Relaxed structures from a DFT study of the step O-H* + Si2Cl6 → O-Si(SiCl3)Cl2* + HCl (SiCl3 = trichlorosilyl) on amorphous SiO2 with 4.1 OH per nm²

They can include metastable forms, forms that only their symmetry keeps from distorting, and reference structures, such as a clean host or a free molecule. Many lattices were held, and may come from another functional. Learned potentials proposed many of the starting structures, and made any amorphous part.

A slab (5 Cl, 11 H, 60 O and 31 Si atoms), relaxed in r2SCAN+rVV10 with the first 34 atoms held:
107
Lattice="12.0481 0 0 -0.1842 12.0409 0 0 0 23" pbc="T T F"
H 6.495 8.504 4.75
H 5.891 4.253 4.939
H 1.397 2.37 4.971
H 11.44 11.547 4.986
O 0.269 11.591 5.368
O 0.771 2.226 5.683
O 8.161 3.645 5.842
H 10.633 4.226 5.962
Si 6.606 3.958 6.186
Si 6.571 8.685 6.199
Si 0.771 0.764 6.404
O 7.192 10.182 6.494
H 2.94 4.14 6.634
Si 9.444 3.98 6.777
O 7.549 7.546 6.842
O 5.076 8.57 6.836
O 5.941 2.668 6.897
O 2.237 0.405 6.96
O 6.488 5.182 7.231
O 9.145 0.083 7.454
O 11.695 0.874 7.534
O 9.067 5.368 7.56
O 3.884 10.753 7.625
O 9.703 2.679 7.701
Si 7.654 6.183 7.718
Si 7.948 10.878 7.75
Si 3.326 0.06 8.097
Si 10.2 1.178 8.051
Si 4.285 9.267 8.062
O 8.806 9.659 8.397
O 2.968 8.441 8.585
O 6.863 11.426 8.851
O 5.329 9.28 9.312
O 2.308 11.819 9.435
Si 3.015 4.293 8.08
O 3.001 5.889 8.211
O 4.471 1.164 8.411
Si 5.367 2.515 8.421
O 4.387 3.75 8.74
O 1.807 3.584 8.903
O 7.319 6.42 9.285
Si 2.85 7.021 9.323
O 6.531 2.615 9.561
O 10.353 1.095 9.653
O 1.404 6.799 10.031
Si 9.2 9.467 9.962
O 10.689 9.992 10.235
O 11.73 3.281 10.307
O 4.136 7.025 10.325
Si 1.3 3.314 10.42
O 9.041 3.179 10.528
O 9.005 7.955 10.463
Si 7.111 11.486 10.454
Si 10.453 2.365 10.664
Si 7.656 7.079 10.717
Si 4.961 8.399 10.66
O 7.971 0.855 10.799
Si 7.609 2.429 10.765
Si 2.015 0.284 10.894
O 8.184 10.356 10.853
O 1.951 1.918 10.973
O 0.336 11.788 11.131
O 6.409 7.998 11.242
O 1.697 4.582 11.387
Si 1.178 6.131 11.497
Si 11.427 10.572 11.55
O 5.866 11.311 11.47
O 3.96 9.255 11.592
O 7.94 6.038 11.913
O 2.775 11.629 12.018
O 11.716 6.147 12.104
O 0.228 9.317 12.108
O 10.726 1.825 12.157
O 7.127 2.758 12.273
O 1.967 7.178 12.472
O 10.342 11.218 12.6
Si 3.374 10.277 12.704
Si 1.173 8.462 13.121
Si 5.965 11.261 13.123
Si 10.285 0.682 13.203
H 8.016 10.356 13.187
Si 8.243 6.436 13.477
O 9.696 7.188 13.494
O 8.761 0.984 13.605
Si 7.367 1.864 13.637
Si 11.193 6.618 13.594
O 2.28 9.511 13.633
O 7.149 10.247 13.596
O 6.238 0.712 13.696
O 4.586 10.659 13.684
H 7.02 8.295 13.903
O 7.102 7.355 14.124
O 0.147 7.773 14.175
O 8.378 5.075 14.359
O 11.25 0.788 14.498
Cl 1.814 3.5 14.456
O 11.109 5.344 14.603
H 9.288 4.907 14.665
H 7.513 3.704 14.834
H 11.884 4.788 14.751
O 7.229 2.773 14.937
Cl 3.095 0.662 15.549
Si 11.62 1.247 15.994
Si 1.735 2.101 15.972
Cl 10.35 2.714 16.617
Cl 11.327 11.703 17.254
Cl 2.184 3.012 17.725

A slab (5 Cl, 11 H, 60 O and 31 Si atoms), relaxed in rev-vdW-DF2 with the first 34 atoms held:
107
Lattice="12.0481 0 0 -0.1842 12.0409 0 0 0 23" pbc="T T F"
H 6.495 8.504 4.75
H 5.891 4.253 4.939
H 1.397 2.37 4.971
H 11.44 11.547 4.986
O 0.269 11.591 5.368
O 0.771 2.226 5.683
O 8.161 3.645 5.842
H 10.633 4.226 5.962
Si 6.606 3.958 6.186
Si 6.571 8.685 6.199
Si 0.771 0.764 6.404
O 7.192 10.182 6.494
H 2.94 4.14 6.634
Si 9.444 3.98 6.777
O 7.549 7.546 6.842
O 5.076 8.57 6.836
O 5.941 2.668 6.897
O 2.237 0.405 6.96
O 6.488 5.182 7.231
O 9.145 0.083 7.454
O 11.695 0.874 7.534
O 9.067 5.368 7.56
O 3.884 10.753 7.625
O 9.703 2.679 7.701
Si 7.654 6.183 7.718
Si 7.948 10.878 7.75
Si 3.326 0.06 8.097
Si 10.2 1.178 8.051
Si 4.285 9.267 8.062
O 8.806 9.659 8.397
O 2.968 8.441 8.585
O 6.863 11.426 8.851
O 5.329 9.28 9.312
O 2.308 11.819 9.435
Si 2.999 4.29 8.083
O 2.938 5.897 8.201
O 4.476 1.169 8.43
Si 5.368 2.53 8.437
O 4.39 3.78 8.763
O 1.794 3.551 8.902
O 7.311 6.404 9.301
Si 2.827 7.021 9.34
O 6.535 2.633 9.585
O 10.353 1.093 9.669
Si 9.216 9.455 9.969
O 1.377 6.828 10.075
O 10.715 9.991 10.238
O 11.73 3.301 10.336
O 4.14 6.995 10.329
Si 1.31 3.311 10.445
O 9.034 7.929 10.475
Si 7.111 11.481 10.469
O 9.039 3.203 10.568
Si 10.452 2.368 10.694
Si 7.666 7.062 10.741
Si 4.96 8.387 10.67
O 7.973 0.857 10.84
Si 7.601 2.442 10.81
Si 2.039 0.278 10.919
O 8.192 10.343 10.874
O 1.98 1.921 11.015
O 0.35 11.787 11.179
O 6.417 8.001 11.267
O 1.725 4.585 11.414
Si 1.175 6.131 11.547
O 5.861 11.294 11.499
O 3.938 9.229 11.611
Si 11.43 10.561 11.585
O 7.94 6.022 11.958
O 2.814 11.634 12.052
O 10.742 1.829 12.197
O 11.703 6.13 12.166
O 0.217 9.287 12.153
O 7.106 2.773 12.326
O 1.98 7.162 12.544
O 10.326 11.202 12.638
Si 3.388 10.261 12.746
Si 1.172 8.453 13.191
H 8.068 10.343 13.201
Si 5.991 11.241 13.164
Si 10.293 0.682 13.253
Si 8.216 6.439 13.537
O 9.679 7.205 13.566
O 7.2 10.235 13.635
O 8.767 1 13.678
Si 7.354 1.873 13.702
Si 11.179 6.61 13.667
O 2.278 9.522 13.7
O 4.616 10.607 13.738
O 6.229 0.7 13.751
H 7.013 8.322 13.967
O 7.055 7.362 14.172
O 0.145 7.766 14.264
O 8.357 5.074 14.437
O 11.29 0.772 14.541
Cl 1.813 3.511 14.526
H 9.282 4.913 14.738
O 11.081 5.322 14.681
H 11.863 4.749 14.807
H 7.493 3.721 14.913
O 7.194 2.781 15.015
Cl 3.166 0.682 15.619
Si 11.654 1.187 16.067
Si 1.761 2.094 16.05
Cl 10.344 2.607 16.757
Cl 11.401 11.577 17.27
Cl 2.19 3.021 17.819

A slab (5 Cl, 11 H, 60 O and 31 Si atoms), relaxed in PBEsol with the first 34 atoms held:
107
Lattice="12.0481 0 0 -0.1842 12.0409 0 0 0 23" pbc="T T F"
H 6.495 8.504 4.75
H 5.891 4.253 4.939
H 1.397 2.37 4.971
H 11.44 11.547 4.986
O 0.269 11.591 5.368
O 0.771 2.226 5.683
O 8.161 3.645 5.842
H 10.633 4.226 5.962
Si 6.606 3.958 6.186
Si 6.571 8.685 6.199
Si 0.771 0.764 6.404
O 7.192 10.182 6.494
H 2.94 4.14 6.634
Si 9.444 3.98 6.777
O 7.549 7.546 6.842
O 5.076 8.57 6.836
O 5.941 2.668 6.897
O 2.237 0.405 6.96
O 6.488 5.182 7.231
O 9.145 0.083 7.454
O 11.695 0.874 7.534
O 9.067 5.368 7.56
O 3.884 10.753 7.625
O 9.703 2.679 7.701
Si 7.654 6.183 7.718
Si 7.948 10.878 7.75
Si 3.326 0.06 8.097
Si 10.2 1.178 8.051
Si 4.285 9.267 8.062
O 8.806 9.659 8.397
O 2.968 8.441 8.585
O 6.863 11.426 8.851
O 5.329 9.28 9.312
O 2.308 11.819 9.435
Si 3.008 4.293 8.092
O 2.966 5.899 8.205
O 4.474 1.169 8.413
Si 5.368 2.526 8.429
O 4.395 3.773 8.763
O 1.802 3.573 8.92
O 7.32 6.401 9.299
Si 2.837 7.021 9.342
O 6.535 2.615 9.573
O 10.365 1.091 9.662
Si 9.201 9.462 9.972
O 1.391 6.804 10.073
O 11.731 3.301 10.334
O 4.136 7.007 10.341
O 10.696 9.989 10.262
O 9.046 3.195 10.547
Si 1.308 3.313 10.451
O 9.025 7.936 10.465
Si 7.11 11.484 10.466
Si 10.456 2.364 10.682
Si 7.663 7.071 10.735
Si 4.96 8.394 10.667
O 7.996 0.85 10.813
Si 7.613 2.428 10.782
Si 2.026 0.277 10.91
O 8.176 10.339 10.882
O 1.962 1.915 11.008
O 0.344 11.775 11.16
O 6.413 7.999 11.256
O 1.724 4.572 11.433
O 5.86 11.333 11.498
Si 1.193 6.123 11.551
O 3.965 9.246 11.62
Si 11.428 10.56 11.595
O 7.943 6.047 11.96
O 2.795 11.632 12.041
O 10.744 1.825 12.182
O 11.73 6.122 12.179
O 0.217 9.29 12.162
O 7.111 2.764 12.289
O 1.999 7.17 12.527
Si 3.387 10.275 12.738
O 10.352 11.211 12.664
Si 10.297 0.693 13.248
Si 1.185 8.449 13.177
H 8.03 10.372 13.173
Si 5.975 11.279 13.159
Si 8.237 6.493 13.525
O 9.711 7.229 13.533
O 8.761 0.983 13.641
O 7.169 10.254 13.622
Si 7.372 1.887 13.671
Si 11.199 6.618 13.666
O 2.29 9.517 13.686
O 4.595 10.665 13.736
O 6.233 0.731 13.76
H 7.061 8.41 13.929
O 7.107 7.45 14.151
O 0.178 7.757 14.264
O 8.366 5.143 14.447
O 11.266 0.844 14.55
H 9.302 5.004 14.746
O 11.049 5.354 14.698
H 7.576 3.78 14.813
O 7.268 2.838 14.952
H 11.829 4.827 14.971
Cl 1.758 3.774 15.282
Cl 3.073 0.793 15.823
Si 11.522 1.124 16.125
Si 1.598 2.051 16.422
Cl 10.159 2.452 16.858
Cl 11.23 11.423 17.173
Cl 1.857 2.561 18.374
